Relaxed structures from a DFT study of one Pt atom on free-standing monolayer 1H-MoSe2 with two Se vacancies, one in each face and as close as they can be

They can include metastable forms and reference structures, such as a clean host or a free molecule. Learned potentials proposed many of the starting structures, and made any amorphous part.

A slab (Mo27PtSe52), relaxed in r2SCAN+rVV10:
80
Lattice="14.8664 8.5831 0 -14.8664 8.5831 0 0 0 17" pbc="T T F"
Se -1.598 2.772 6.69
Se 1.596 2.772 6.69
Se -4.941 2.876 6.674
Se 4.939 2.876 6.674
Se -6.616 5.748 6.673
Se -3.292 5.715 6.674
Se -0.001 5.703 6.684
Se 3.29 5.715 6.674
Se 6.614 5.748 6.673
Se -9.949 5.767 6.684
Se 9.947 5.767 6.684
Se -11.689 8.616 6.69
Se -8.294 8.612 6.674
Se -4.957 8.607 6.673
Se -1.651 8.599 6.673
Se 1.649 8.599 6.673
Se 4.954 8.607 6.673
Se 8.291 8.612 6.674
Se 11.687 8.616 6.69
Se -6.603 11.474 6.673
Se -3.284 11.494 6.674
Se -0.001 11.486 6.674
Se 3.282 11.494 6.674
Se 6.6 11.474 6.673
Se -1.583 14.433 6.69
Se 1.581 14.433 6.69
Mo -6.606 3.837 8.328
Mo -3.285 3.801 8.334
Mo 3.282 3.801 8.334
Mo 6.603 3.837 8.328
Mo -8.278 6.706 8.33
Mo -4.951 6.689 8.326
Mo -1.65 6.682 8.33
Mo 1.647 6.682 8.33
Mo 4.949 6.689 8.326
Mo 8.275 6.706 8.33
Mo -9.954 9.562 8.334
Mo -6.62 9.561 8.326
Mo -3.299 9.571 8.326
Mo -0.001 9.564 8.327
Mo 3.297 9.571 8.326
Mo 6.618 9.561 8.326
Mo 9.952 9.562 8.334
Mo -4.943 12.434 8.33
Mo 4.941 12.434 8.33
Mo -1.631 12.458 8.334
Mo 1.629 12.458 8.334
Mo -1.507 0.893 8.369
Mo 1.504 0.893 8.369
Mo -0.001 3.783 8.35
Mo -11.612 6.727 8.35
Mo 11.609 6.727 8.35
Mo -0.001 15.451 8.369
Se -1.623 2.794 10
Se 1.62 2.794 10
Se -4.95 2.881 9.986
Se 4.947 2.881 9.986
Se -6.613 5.749 9.981
Se -3.299 5.722 9.984
Se -0.001 5.723 9.99
Se 3.296 5.722 9.984
Se 6.61 5.749 9.981
Se -9.933 5.758 9.99
Se 9.93 5.758 9.99
Se -11.658 8.626 10.001
Se -8.284 8.614 9.984
Se -4.957 8.607 9.977
Se -1.653 8.602 9.981
Se 1.651 8.602 9.981
Se 4.954 8.607 9.977
Se 8.282 8.614 9.984
Se 11.655 8.626 10.001
Se -6.604 11.47 9.981
Se -3.287 11.485 9.983
Se -0.001 11.476 9.986
Se 3.285 11.485 9.983
Se 6.602 11.47 9.981
Se -1.59 14.4 10
Se 1.588 14.4 10
Pt -0.001 0.022 10.327

A slab (Mo27PtSe52), relaxed in r2SCAN+rVV10:
80
Lattice="14.8664 8.5831 0 -14.8664 8.5831 0 0 0 17" pbc="T T F"
Se -1.689 2.911 6.779
Se 1.686 2.91 6.779
Se -6.62 5.725 6.835
Se 6.618 5.725 6.835
Se -3.324 5.761 6.825
Se 3.322 5.761 6.825
Se -11.503 8.59 6.779
Se -8.217 8.581 6.825
Se -4.957 8.583 6.843
Se -1.65 8.571 6.835
Se 1.648 8.571 6.835
Se 4.954 8.583 6.843
Se 8.214 8.58 6.825
Se 11.501 8.589 6.779
Se -3.329 11.408 6.825
Se 3.326 11.408 6.825
Se -6.6 11.453 6.836
Se 6.597 11.452 6.835
Se -1.678 14.249 6.779
Se 1.676 14.249 6.779
Se -4.975 2.871 6.873
Se 4.973 2.872 6.873
Se -9.942 5.739 6.881
Se -0.001 5.688 6.881
Se 9.939 5.739 6.881
Se -0.001 11.423 6.873
Pt -0.002 0 8.499
Mo -2.018 1.164 8.5
Mo 2.015 1.164 8.5
Mo -0.001 3.72 8.5
Mo -6.636 3.83 8.501
Mo 6.633 3.83 8.501
Mo -3.302 3.89 8.501
Mo 3.3 3.89 8.501
Mo -11.646 6.723 8.5
Mo -8.245 6.694 8.501
Mo -4.971 6.681 8.501
Mo -1.677 6.68 8.501
Mo 1.674 6.68 8.501
Mo 4.968 6.681 8.501
Mo 8.243 6.694 8.501
Mo 11.643 6.723 8.5
Mo -9.848 9.497 8.501
Mo -6.597 9.546 8.501
Mo -3.302 9.522 8.501
Mo -0.001 9.505 8.501
Mo 3.3 9.522 8.501
Mo 6.595 9.546 8.501
Mo 9.846 9.497 8.5
Mo -4.948 12.375 8.501
Mo -1.72 12.362 8.501
Mo 1.717 12.362 8.501
Mo 4.946 12.375 8.501
Mo -0.001 14.838 8.5
Se -4.974 2.871 10.128
Se 4.972 2.871 10.129
Se -9.942 5.739 10.121
Se -0.001 5.688 10.121
Se 9.939 5.739 10.121
Se -0.001 11.424 10.129
Se -1.688 2.91 10.221
Se 1.685 2.909 10.221
Se -6.62 5.725 10.166
Se 6.618 5.725 10.167
Se -3.324 5.76 10.176
Se 3.322 5.76 10.176
Se -11.504 8.589 10.221
Se -8.217 8.581 10.176
Se -4.957 8.583 10.159
Se -1.65 8.571 10.167
Se 1.648 8.571 10.167
Se 4.954 8.583 10.159
Se 8.215 8.581 10.176
Se 11.502 8.589 10.221
Se -3.328 11.408 10.176
Se 3.326 11.408 10.176
Se -6.6 11.453 10.167
Se 6.597 11.453 10.167
Se -1.677 14.251 10.221
Se 1.675 14.251 10.221
